Relaxed structures: amorphous SiO2/HfO2 with an oxide layer of 75% Pa and 25% Ta

Each slab has the added oxide between SiO2 below and HfO2 above. Learned potentials melted, quenched and relaxed it. DFT then relaxed only its middle, for up to 12 steps.

A slab (Hf24O116Pa6Si24Ta2), relaxed in r2SCAN:
172
Lattice="10.5 0 0 0 10.5 0 0 0 30" pbc="T T F"
O 3.696 0.195 5.359
O 1.957 2.213 5.396
O 0.95 10.071 5.445
O 6.264 9.827 5.559
O 7.103 7.134 5.732
O 8.821 9.131 5.742
Si 2.177 0.62 5.819
O 6.562 4.452 5.826
O 9.173 5.46 5.822
O 1.336 4.87 5.912
O 0.394 7.495 6.073
Si 5.102 0.3 6.215
O 3.919 3.954 6.171
Si 7.304 8.705 6.187
Si 10.387 9.056 6.229
O 5.554 1.892 6.335
Si 2.313 3.588 6.262
Si 7.601 5.665 6.269
Si 0.138 5.901 6.423
Si 5.445 3.518 6.629
O 2.238 0.575 7.427
O 4.855 10.169 7.699
O 2.057 3.175 7.81
O 6.982 8.707 7.8
O 10.259 9.547 7.772
O 7.612 5.646 7.891
O 0.058 5.784 8.038
O 5.776 3.847 8.219
Si 1.889 1.726 8.494
O 4.657 7.613 8.604
Si 5.565 8.991 8.565
O 0.335 1.472 8.891
O 2.91 5.719 8.938
Si 6.919 4.729 9.023
Si 10.296 10.442 9.101
Si 1.279 5.716 9.325
O 3.04 1.58 9.602
Si 4.322 6.365 9.574
O 8.857 0.283 9.797
O 5.773 5.624 9.805
O 7.767 3.855 10.006
O 5.716 9.646 10.048
O 0.542 9.463 10.119
O 1.106 7.02 10.257
O 1.107 4.457 10.409
O 3.981 6.811 11.086
Si 0.392 8.187 11.114
Si 3.137 1.494 11.191
Si 8.758 0.82 11.329
O 9.386 7.62 11.395
O 9.066 2.403 11.545
Si 5.791 10.339 11.505
Si 8.083 3.684 11.583
O 2.02 0.493 11.676
O 4.676 1.111 11.712
O 7.235 0.501 11.781
O 2.966 3.011 11.759
Si 1.721 4.141 11.91
O 8.732 5.081 12.06
O 9.862 0.141 12.268
Si 8.556 6.671 12.435
O 6.977 7.075 12.366
Si 3.912 6.023 12.5
O 1.059 8.761 12.504
O 4.77 4.663 12.62
O 2.366 5.481 12.582
O 5.476 9.255 12.623
O 6.948 3.225 12.658
Si 0.914 10.4 12.741
O 0.739 3.451 12.982
Si 5.944 7.89 13.365
Hf 4.826 2.981 13.541
O 4.565 7.029 13.595
O 9.141 6.859 13.913
O 1.246 0.767 14.044
O 3.115 2.885 14.499
O 6.76 8.181 14.716
O 6.368 1.299 14.768
Ta 1.221 2.713 14.761
Pa 7.843 2.851 14.8
O 3.64 10.368 14.785
O 9.772 9.685 14.934
O 9.728 1.973 15.023
O 5.834 3.881 15.047
Pa 8.788 8.116 15.6
O 0.639 4.215 15.729
O 8.275 4.645 15.811
O 1.332 1.674 16.445
Pa 3.018 0.096 16.515
O 0.197 7.074 16.523
Ta 6.335 0.517 16.645
Hf 10.075 0.522 16.552
O 8.033 10.115 16.665
O 7.702 2.205 16.827
O 4.946 6.803 16.808
O 4.721 1.696 16.864
Pa 6.048 5.13 16.912
Hf 9.895 5.251 16.948
O 0.965 9.645 16.929
O 5.144 9.631 16.94
O 8.076 6.739 17.115
O 4.297 4.28 17.625
Hf 1.003 7.981 18.251
O 2.896 9.064 18.32
O 9.537 3.868 18.381
O 9.659 0.997 18.538
O 9.625 8.836 18.555
O 6.463 0.984 18.669
O 2.908 1.09 18.685
O 6.512 3.652 18.675
O 2.631 6.601 18.732
Pa 4.592 7.771 18.739
O 10.056 6.307 18.847
Pa 4.516 2.504 18.896
O 6.36 6.2 18.865
O 6.54 8.745 18.89
Hf 8.214 2.416 18.993
Hf 8.185 7.582 19.188
O 1.367 3.969 19.963
O 1.094 9.069 20.096
Hf 9.897 10.284 20.239
Hf 10.117 4.875 20.296
Hf 2.746 5.333 20.341
O 4.533 9.251 20.349
Hf 6.441 10.213 20.348
Hf 2.684 10.338 20.271
O 4.522 3.99 20.407
Hf 6.473 4.918 20.416
O 8.222 3.808 20.543
O 8.209 9.107 20.646
O 4.701 1.232 20.717
O 8.114 1.154 20.694
O 4.585 6.506 20.712
O 1.061 0.993 20.822
O 8.086 6.347 20.78
O 1.076 6.33 20.897
O 2.868 5.234 22.432
O 6.37 5.233 22.428
O 9.865 5.232 22.431
O 2.86 10.483 22.432
O 6.365 10.483 22.432
O 9.864 10.483 22.433
O 2.869 2.511 22.632
O 6.371 2.512 22.629
O 9.868 2.511 22.63
O 2.868 7.762 22.626
O 6.366 7.761 22.623
O 9.868 7.761 22.626
Hf 1.117 1.399 22.918
Hf 4.62 1.401 22.916
Hf 8.118 1.399 22.918
Hf 1.118 6.65 22.913
Hf 4.617 6.65 22.912
Hf 8.117 6.649 22.911
Hf 2.869 3.985 24.018
Hf 6.371 3.988 24.016
Hf 9.868 3.985 24.018
Hf 2.866 9.237 24.017
Hf 6.366 9.234 24.015
Hf 9.866 9.236 24.016
O 1.115 0.031 24.39
O 4.614 0.032 24.388
O 8.116 0.032 24.393
O 1.117 2.839 24.446
O 4.621 2.841 24.443
O 8.119 2.842 24.443
O 1.119 5.28 24.387
O 4.62 5.282 24.386
O 8.118 5.284 24.389
O 1.117 8.09 24.439
O 4.617 8.089 24.439
O 8.115 8.091 24.436

A slab (Hf24O116Pa6Si24Ta2), relaxed in r2SCAN:
172
Lattice="10.5 0 0 0 10.5 0 0 0 30" pbc="T T F"
O 8.274 3.358 5.283
O 6.327 1.685 5.365
O 5.627 4.313 5.599
O 10.084 5.055 5.692
O 4.597 10.316 5.725
O 1.891 0.118 5.824
Si 6.782 3.162 5.855
O 0.167 2.249 5.998
Si 9.652 3.538 6.139
O 1.067 7.062 6.145
O 9.786 10.264 6.124
O 9.02 7.674 6.165
O 7.184 9.766 6.227
Si 5.993 0.391 6.293
O 3.303 5.57 6.44
O 3.271 8.268 6.364
Si 3.222 9.884 6.445
Si 0.534 0.724 6.527
Si 10.114 6.482 6.503
Si 8.67 9.215 6.655
Si 4.653 4.762 6.864
Si 2.508 6.942 6.857
O 6.888 3.154 7.483
O 4.352 3.371 7.701
O 9.363 3.619 7.722
O 5.704 0.952 7.816
O 5.41 5.811 7.83
O 3.261 10.345 7.997
O 9.987 6.098 8.095
O 0.81 0.624 8.156
Si 5.638 2.513 8.289
O 8.748 9.251 8.277
O 2.224 7.022 8.449
Si 9.175 4.836 8.761
O 6.569 7.898 8.775
Si 2.168 0.381 9.046
O 7.698 5.417 9.025
Si 6.348 6.304 9.03
Si 7.742 8.79 9.469
O 1.686 9.402 9.708
O 5.718 2.803 9.839
Si 1.925 7.807 9.93
O 9.95 4.472 10.12
O 2.709 1.376 10.15
O 7.035 10.027 10.245
O 5.608 6.133 10.43
O 0.771 6.802 10.462
O 8.502 7.877 10.596
Si 0.223 5.456 11.158
Si 5.74 2.777 11.446
O 2.788 7.943 11.39
Si 7.328 0.166 11.709
O 8.957 0.356 11.774
Si 3.057 1.343 11.751
O 6.764 1.648 11.87
O 1.369 4.577 11.874
O 4.268 2.37 11.972
O 6.261 4.176 12.046
Si 5.864 5.751 11.969
Si 8.606 7.245 12.088
O 9.588 5.978 12.185
O 3.395 10.363 12.309
O 1.743 1.968 12.48
O 7.106 6.682 12.556
Si 2.478 9.019 12.592
O 0.961 9.581 12.63
O 4.493 5.998 12.725
O 6.799 9.799 12.952
Si 1.631 3.513 13.078
O 8.979 8.318 13.231
Pa 10.001 0.316 13.528
O 2.876 3.913 14.012
O 0.377 3.384 14.081
O 2.7 8.406 14.138
O 8.46 1.815 14.338
Pa 7.183 8.443 14.629
Pa 3.782 5.976 14.713
O 5.394 7.681 14.659
O 1.55 5.936 14.924
O 0.698 0.721 15.174
O 5.445 5.011 15.389
O 9.106 9.868 15.384
Ta 7.858 2.707 15.829
Si 2.53 8.757 15.793
O 9.151 4.186 15.871
O 5.966 2.373 16.003
Pa 1.078 4.277 15.954
O 6.472 9.955 15.975
O 3.215 10.205 16.034
O 7.917 6.863 16.073
O 3.172 4.678 16.524
O 1.023 8.771 16.457
O 3.394 7.609 16.568
Pa 10.31 0.12 16.944
Pa 5.015 0.423 16.955
Hf 5.037 4.087 17.127
O 8.431 1.594 17.166
O 0.529 2.49 17.226
Ta 8.552 5.59 17.214
O 0.019 5.9 17.173
O 7.158 4.213 17.328
O 3.904 2.22 17.569
O 5.043 5.843 18.368
O 9.69 9.352 18.536
Hf 0.376 7.444 18.594
O 4.902 9.25 18.567
O 6.178 0.928 18.67
O 2.086 6.385 18.696
Hf 3.79 7.485 18.724
O 8.823 6.684 18.769
O 9.084 4.024 18.951
O 2.026 8.834 18.964
O 2.049 3.881 19.057
Hf 0.294 2.814 19.24
O 5.493 3.417 19.206
Hf 7.467 2.412 19.407
Hf 3.515 2.504 19.531
O 1.687 1.315 19.592
O 9.408 1.377 19.555
Hf 5.497 5.166 20.418
O 0.247 6.455 20.415
Hf 5.647 10.157 20.378
O 4.001 0.9 20.533
Hf 2.034 5.327 20.497
Hf 8.881 5.389 20.528
O 3.831 6.384 20.544
Hf 2.228 10.071 20.504
Hf 8.957 10.131 20.508
O 7.111 6.23 20.615
O 7.292 1.009 20.805
O 7.411 3.749 20.94
O 7.331 9.005 20.864
O 0.323 3.884 20.988
O 3.729 3.866 21.012
O 3.909 8.964 20.962
O 0.303 9.361 20.993
O 2.068 4.99 22.615
O 5.57 4.994 22.616
O 9.061 4.994 22.617
O 2.068 10.239 22.61
O 5.569 10.242 22.612
O 9.06 10.243 22.612
O 2.071 2.463 22.806
O 5.573 2.466 22.812
O 9.071 2.467 22.809
O 2.071 7.713 22.808
O 5.571 7.715 22.812
O 9.07 7.716 22.81
Hf 0.322 3.579 23.098
Hf 3.821 3.579 23.097
Hf 7.321 3.583 23.101
Hf 0.321 8.827 23.094
Hf 3.823 8.828 23.095
Hf 7.32 8.832 23.098
Hf 2.071 0.991 24.193
Hf 5.572 0.993 24.197
Hf 9.07 0.994 24.196
Hf 2.071 6.242 24.198
Hf 5.572 6.243 24.201
Hf 9.069 6.244 24.201
O 0.323 2.139 24.622
O 3.82 2.138 24.623
O 7.322 2.14 24.624
O 0.32 4.948 24.569
O 3.821 4.948 24.571
O 7.319 4.95 24.579
O 0.322 7.39 24.623
O 3.82 7.39 24.625
O 7.322 7.392 24.626
O 0.319 10.198 24.563
O 3.82 10.197 24.566
O 7.319 10.199 24.573

A slab (Hf24O116Pa6Si24Ta2), relaxed in r2SCAN:
172
Lattice="10.5 0 0 0 10.5 0 0 0 30" pbc="T T F"
O 10.432 10.447 5.122
O 2.629 0.649 5.223
O 0.204 5.222 5.22
O 7.85 9.579 5.245
O 2.8 4.302 5.34
O 0.784 2.546 5.401
O 8.093 5.905 5.411
O 5.471 4.987 5.452
O 6.049 7.687 5.605
O 9.876 7.841 5.574
O 5.212 10.276 5.619
Si 1.084 0.961 5.704
Si 1.238 4.073 5.801
Si 9.383 9.387 5.815
O 4.524 2.376 5.935
Si 6.55 6.152 5.918
Si 9.622 6.257 5.921
Si 4.257 4.004 6.035
Si 6.425 9.243 6.003
Si 4.026 0.804 6.092
O 1.032 0.646 7.291
O 1.184 4.244 7.413
O 9.28 9.691 7.42
O 6.723 6.075 7.513
O 9.85 6.064 7.539
O 3.598 0.367 7.625
O 4.113 4.438 7.592
O 6.734 9.429 7.605
Si 2.177 0.593 8.414
Si 0.467 5.274 8.433
Si 8.024 10.09 8.369
O 7.815 1.216 8.459
O 5.628 2.714 8.739
Si 4.739 4.003 9.025
O 1.567 6.267 9.123
Si 6.529 6.343 9.078
Si 6.635 1.705 9.448
O 1.971 1.882 9.398
O 1.998 9.792 9.358
O 10.181 4.556 9.65
O 5.816 5.004 9.626
O 5.641 7.527 9.726
O 5.936 0.283 9.8
O 7.994 6.483 9.792
O 8.103 9.559 9.895
O 3.686 3.566 10.182
Si 2.98 2.192 10.641
Si 2.151 6.471 10.638
O 10.366 9.118 10.614
O 3.763 0.78 10.743
O 3.738 6.248 10.693
O 7.086 2.445 10.833
Si 1.42 9.376 10.8
Si 5.089 10.452 11.121
O 2.026 7.965 11.233
Si 10.319 4.709 11.253
Si 4.986 7.22 11.277
Si 8.934 9.348 11.257
Si 7.952 6.559 11.407
O 1.217 5.491 11.572
O 4.772 8.921 11.55
O 10.353 3.217 11.843
O 6.41 6.396 11.903
O 9.024 5.454 11.957
O 8.458 7.984 12.007
O 1.508 10.455 12.005
O 2.54 2.313 12.202
O 5.797 0.768 12.336
Si 6.39 2.283 12.304
O 8.892 10.446 12.463
O 5.299 3.406 12.738
O 4.364 6.931 12.925
Si 2.336 0.903 13.069
Pa 9.855 1.898 13.361
O 7.596 2.341 13.368
O 3.547 0.101 13.741
O 6.332 8.881 13.674
Pa 4.78 5.02 14.116
O 1.234 1.363 14.16
O 2.296 8.062 14.276
Pa 4.405 8.649 14.339
O 9.371 3.571 14.696
O 6.74 4.509 14.791
Pa 7.984 9.524 14.766
O 9.041 1.013 15.053
O 10.378 6.433 15.066
O 9.952 8.999 15.113
O 6.558 0.589 15.324
Pa 8.653 5.514 15.436
O 4.808 6.594 15.375
Hf 7.512 2.449 15.499
O 7.567 7.471 15.536
O 3.737 3.904 15.63
Ta 1.062 8.045 15.611
O 5.276 9.14 16.327
O 1.743 9.504 16.64
O 5.702 2.42 16.779
O 1.721 6.769 16.835
O 8.03 3.92 16.883
O 7.81 9.614 17.311
Hf 5.962 0.386 17.351
O 7.914 1.522 17.387
Hf 3.816 3.088 17.421
O 8.364 6.256 17.526
Pa 6.73 7.738 17.746
O 1.906 2.004 17.812
O 4.095 0.945 18.26
Hf 7.067 3.196 18.477
O 2.709 4.452 18.539
Hf 2.23 10.187 18.455
O 5.26 4.086 18.586
O 0.232 4.879 18.704
Hf 1.991 6.449 18.726
Hf 8.898 0.429 18.823
O 2.97 8.324 18.761
O 5.672 9.287 18.859
Ta 0.965 3.132 19.01
O 9.796 2.194 19.119
O 0.188 9.986 19.078
O 5.525 6.715 19.299
O 8.261 7.922 19.289
O 6.516 1.37 19.359
Hf 9.109 5.881 19.379
O 0.368 7.263 19.491
O 7.796 4.473 19.763
Hf 4.564 8.341 20.316
Hf 4.734 4.973 20.406
O 3.027 10.269 20.417
Hf 4.762 1.105 20.517
O 3.244 6.475 20.475
O 1.691 2.892 20.621
Hf 9.731 8.528 20.597
O 8.484 10.198 20.654
O 4.333 3.041 20.786
O 9.072 6.69 21.228
O 5.408 9.926 21.424
O 5.977 7.732 21.862
O 5.997 5.062 22.018
O 0.809 8.394 22.089
O 0.991 4.986 22.199
O 3.373 8.379 22.233
O 0.915 1.112 22.272
O 6.184 1.413 22.29
O 3.45 4.917 22.292
O 3.39 1.261 22.378
Hf 2.55 3.124 22.52
Hf 2.343 6.579 22.538
Hf 7.376 10.074 22.526
O 8.645 4.617 22.582
Hf 2.261 10.075 22.602
Hf 7.586 6.444 22.709
O 8.621 8.469 22.753
O 8.695 0.985 23.178
Hf 4.86 8.352 23.647
Hf 7.497 2.922 23.668
Hf 10.224 4.803 23.766
Hf 4.979 5.053 23.801
Hf 10.282 8.144 23.803
Hf 4.912 1.165 23.899
Hf 10.457 1.466 23.899
O 1.22 3.128 24.045
O 4.136 3.13 23.97
O 1.03 6.555 24.108
O 3.716 6.67 24.136
O 6.208 6.881 24.083
O 6.155 9.889 24.095
O 9.089 6.495 24.226
O 3.605 10.012 24.209
O 0.628 10.04 24.252
O 9.307 3.075 24.608
O 6.668 4.408 24.587
O 6.437 1.856 24.907

A slab (Hf24O116Pa6Si24Ta2), relaxed in r2SCAN:
172
Lattice="10.5 0 0 0 10.5 0 0 0 30" pbc="T T F"
O 8.019 7.15 5.431
O 6.321 9.27 5.536
O 5.318 6.712 5.683
O 4.869 4.063 5.824
O 8.17 0.663 5.886
Si 6.573 7.713 6.009
O 5.598 1.404 6.058
O 0.346 6.641 6.078
O 3.066 2.214 6.236
Si 6.651 0.181 6.323
O 2.818 5.676 6.329
Si 4.449 5.534 6.423
O 0.367 1.914 6.474
Si 9.285 6.987 6.469
Si 4.62 2.615 6.556
O 8.524 3.012 6.655
Si 9.27 1.555 6.751
O 1.88 10.378 6.801
Si 1.857 1.486 7.033
Si 1.638 6.504 7.08
O 9.398 8.479 7.122
O 8.886 5.684 7.352
O 2.342 7.92 7.4
O 6.735 7.722 7.629
Si 8.494 4.187 7.768
O 6.513 10.289 7.921
O 4.791 5.529 8.019
Si 1.972 9.331 8.035
O 9.37 0.597 8.074
O 4.869 2.918 8.157
Si 9.541 9.507 8.378
O 7.057 4.287 8.468
O 1.124 5.967 8.546
O 2.27 1.735 8.621
Si 6.81 8.898 8.738
O 9.59 3.572 8.796
Si 5.484 4.293 8.813
O 0.569 9.319 8.871
O 3.149 9.835 9.027
O 8.348 9.014 9.335
Si 2.903 0.767 9.76
Si 1.524 5.517 10.069
O 5.962 8.878 10.128
O 4.369 1.248 10.166
O 2.904 4.699 10.341
Si 9.751 3.502 10.391
O 5.376 4.528 10.386
O 0.453 4.505 10.705
O 10.104 1.971 10.788
O 1.883 0.668 11.028
O 1.555 6.86 10.953
O 8.488 4.009 11.241
O 6.647 2.207 11.352
Si 4.114 4.422 11.392
Si 5.161 1.619 11.514
Si 6.146 9.227 11.728
Si 0.542 1.156 11.8
O 4.203 2.891 12.036
O 7.751 9.268 12.071
O 5.395 0.135 12.196
Si 7.461 3.298 12.272
O 10.098 7.845 12.309
Si 1.022 7.073 12.478
O 10.211 10.406 12.496
O 5.388 8.096 12.581
O 4.047 5.396 12.699
O 6.396 4.389 12.847
Si 9.201 9.106 12.757
O 0.919 2.047 13.109
O 0.792 5.63 13.2
O 2.199 7.822 13.297
O 8.199 2.632 13.521
Hf 4.063 7.321 13.774
O 2.851 0.194 14.268
O 5.561 2.175 14.331
Ta 5.167 4.155 14.308
Pa 1.263 3.952 14.389
O 9.043 8.964 14.368
O 3.371 3.575 14.543
O 6.888 10.337 14.874
Pa 0.754 0.479 14.983
O 4.793 5.953 15.175
O 9.36 1.141 15.334
Hf 7.52 1.961 15.337
O 4.37 8.543 15.345
Pa 4.589 0.361 15.353
Si 7.799 9.114 15.478
O 6.683 4.13 15.553
O 6.949 7.765 15.75
O 1.114 2.489 15.752
O 9.852 4.769 15.913
O 1.995 5.267 15.884
O 0.761 7.503 16.409
O 3.208 1.142 16.691
O 6.057 1.285 16.709
O 0.653 10.075 16.699
Hf 8.022 4.927 16.941
Hf 5.279 7.251 16.863
O 8.507 9.45 16.879
Ta 0.628 5.764 17.036
O 8.056 2.888 17.226
O 9.267 6.631 17.7
Hf 10.108 8.612 17.679
O 6.646 6.045 17.94
O 4.793 3.431 18.068
O 4.451 8.653 18.123
O 4.072 6.167 18.224
O 0.988 3.95 18.258
Pa 3.014 2.374 18.405
Hf 6.395 2.011 18.642
O 1.371 6.357 18.734
O 4.718 0.946 18.84
O 1.173 1.319 18.765
O 8.233 1.013 18.854
O 8.771 4.57 18.884
Pa 9.819 2.583 18.954
O 1.218 8.953 18.967
Hf 2.898 7.719 19.105
O 9.053 8.484 19.518
Hf 8.463 6.473 19.721
Pa 5.046 5.026 19.836
O 6.454 3.577 19.942
O 3.071 3.83 20.009
O 6.503 8.984 20.141
Hf 1.318 4.984 20.273
Hf 4.893 10.068 20.286
Hf 8.129 10.116 20.321
Hf 1.455 10.424 20.309
O 0 3.434 20.598
O 3.159 9.053 20.56
O 10.055 0.7 20.674
O 6.512 0.988 20.686
O 3.022 1.114 20.665
O 10.152 6.23 20.728
O 3.071 6.334 20.676
O 6.648 6.292 20.654
O 1.349 5.079 22.371
O 4.844 5.081 22.373
O 8.354 5.083 22.373
O 1.344 10.33 22.366
O 4.854 10.331 22.367
O 8.349 10.333 22.366
O 1.353 2.358 22.554
O 4.847 2.359 22.559
O 8.35 2.358 22.559
O 1.35 7.605 22.564
O 4.849 7.607 22.561
O 8.347 7.607 22.562
Hf 3.099 1.241 22.845
Hf 6.599 1.242 22.847
Hf 10.101 1.239 22.846
Hf 3.099 6.488 22.856
Hf 6.598 6.491 22.853
Hf 10.098 6.488 22.856
Hf 1.352 3.823 23.952
Hf 4.848 3.824 23.954
Hf 8.352 3.824 23.952
Hf 1.349 9.074 23.95
Hf 4.85 9.075 23.95
Hf 8.349 9.078 23.951
O 3.095 5.114 24.33
O 6.599 5.117 24.324
O 10.104 5.117 24.33
O 3.097 10.365 24.313
O 6.601 10.37 24.322
O 10.098 10.368 24.321
O 3.099 2.671 24.379
O 6.599 2.677 24.375
O 10.103 2.674 24.372
O 3.101 7.925 24.382
O 6.598 7.928 24.379
O 10.097 7.927 24.379

A slab (Hf24O116Pa6Si24Ta2), relaxed in r2SCAN:
172
Lattice="10.5 0 0 0 10.5 0 0 0 30" pbc="T T F"
O 5.676 0.878 5.297
O 5.989 3.707 5.429
O 4.788 8.552 5.513
O 7.83 5.786 5.705
O 5.156 6.067 6.06
Si 5.198 10.013 6.116
Si 5.959 2.256 6.179
Si 6.423 5.077 6.205
O -0.001 6.681 6.152
O 2.629 6.923 6.192
Si 4.192 7.309 6.419
O 2.158 2.069 6.574
O 1.403 4.589 6.569
Si 8.938 6.659 6.56
O 8.448 8.192 6.553
O 8.978 0.225 6.788
O 7.445 2.252 6.803
O 3.774 10.405 6.785
Si 1.363 6.176 6.892
O 10.113 2.678 7.095
O 6.44 9.789 7.138
O 4.737 2.256 7.279
Si 1.163 3.161 7.255
Si 8.029 9.513 7.345
Si 3.377 1.341 7.369
Si 8.837 1.728 7.4
O 6.666 4.734 7.8
O 4.245 7.67 8.017
O 8.926 6.031 8.07
O 1.363 6.406 8.52
O 6.693 7.176 8.64
O 1.645 3.34 8.811
Si 7.486 5.762 8.754
O 2.813 1.052 8.867
O 8.643 1.626 9.008
O 8.263 9.516 8.956
Si 5.213 7.354 9.257
O 4.993 5.785 9.749
Si 2.482 2.378 9.79
Si 8.43 0.331 9.959
O 3.772 3.33 10.114
Si 1.24 6.013 10.091
O 7.686 5.185 10.237
O 5.164 8.348 10.513
Si 4.02 4.859 10.63
O 2.719 5.814 10.68
O 0.553 7.328 10.736
O 0.482 4.705 10.753
O 7.08 0.441 10.888
O 9.679 0.431 11.004
O 1.513 2.237 11.086
Si 0.895 3.553 11.844
Si 7.679 5.66 11.773
O 2.734 9.847 11.788
O 4.537 4.656 12.148
O 9.092 6.307 12.132
O 6.494 6.68 12.08
Si 10.181 7.452 12.084
Si 5.512 7.965 12.063
O 9.408 8.824 12.174
Si 6.826 0.232 12.478
Si 9.68 10.365 12.536
O 10.074 3.272 12.754
O 7.606 4.38 12.768
O 6.424 9.155 12.763
O 2.063 3.979 12.878
O 4.224 7.767 12.967
O 5.667 1.112 13.134
O 8.28 0.389 13.245
Si 3.578 4.236 13.385
O 0.653 7.385 13.376
Pa 2.471 9.111 13.433
O 0.424 0.059 13.52
Si 8.88 3.865 13.663
O 4.236 3.018 14.205
O 3.46 5.499 14.387
O 8.189 2.76 14.624
O 2.706 0.838 14.674
O 9.167 5.064 14.737
Ta 4.615 1.207 14.828
O 8.367 7.856 14.831
O 4.513 9.683 14.782
O 5.807 6.558 15.302
Pa 10.108 7.071 15.42
O 1.69 8.887 15.416
Pa 6.272 8.693 15.471
O 6.494 0.482 15.589
Hf 1.172 0.359 15.904
Pa 6.93 4.868 15.949
O 1.26 5.944 15.923
O 9.717 10.235 15.943
Pa 8.468 1.286 16.218
Pa 3.47 6.206 16.301
O 0.065 2.167 16.373
O 4.395 1.791 16.635
O 4.809 4.537 16.724
O 8.029 6.049 17.003
O 7.555 3.117 17.069
O 4.541 7.995 17.051
O 7.473 8.985 17.096
O 0.189 7.799 17.455
O 1.626 0.713 17.855
Hf 4.438 2.79 18.307
Hf 0.621 2.459 18.377
O 3.119 6.208 18.393
O 9.097 1.492 18.523
O 2.4 3.547 18.643
O 6.135 1.643 18.753
O 9.591 3.967 18.878
O 5.939 4.12 18.919
O 9.44 9.491 18.946
Hf 7.593 8.39 18.982
O 5.761 9.452 18.972
Hf 4.239 8.026 19.147
O 2.283 8.878 19.083
Hf 7.685 2.979 19.183
Ta 0.38 8.162 19.215
O 6.19 6.967 19.284
O 9.078 7.113 19.694
O 3.892 1.354 19.808
O 0.925 6.518 20.072
Hf 2.344 0.119 20.233
O 0.675 1.427 20.193
Hf 2.518 5.149 20.177
Hf 5.804 0.39 20.309
Hf 9.352 0.406 20.367
Hf 9.672 5.304 20.358
Hf 5.729 5.409 20.419
O 4.037 6.62 20.622
O 7.697 1.603 20.709
O 4.161 4.076 20.801
O 7.714 4.475 20.751
O 4.107 9.492 20.829
O 7.614 9.508 20.758
O 0.791 4.173 20.878
O 0.567 9.44 20.851
O 2.416 0.117 22.468
O 5.916 0.121 22.468
O 9.409 0.122 22.469
O 2.417 5.367 22.467
O 5.915 5.37 22.466
O 9.408 5.371 22.467
O 2.421 2.841 22.659
O 5.921 2.844 22.664
O 9.42 2.846 22.665
O 2.421 8.092 22.66
O 5.922 8.095 22.665
O 9.419 8.096 22.665
Hf 0.671 3.958 22.951
Hf 4.17 3.959 22.951
Hf 7.669 3.961 22.954
Hf 0.671 9.208 22.952
Hf 4.172 9.209 22.953
Hf 7.669 9.211 22.956
Hf 2.421 6.621 24.05
Hf 2.421 1.372 24.051
Hf 5.92 1.373 24.054
Hf 9.419 1.375 24.054
Hf 5.921 6.622 24.053
Hf 9.419 6.624 24.052
O 0.667 0.079 24.421
O 4.171 0.079 24.424
O 7.666 0.082 24.428
O 0.667 5.329 24.419
O 4.17 5.328 24.423
O 7.665 5.331 24.426
O 0.673 2.52 24.478
O 4.168 2.52 24.478
O 7.672 2.523 24.48
O 0.673 7.769 24.477
O 4.17 7.77 24.478
O 7.672 7.773 24.48
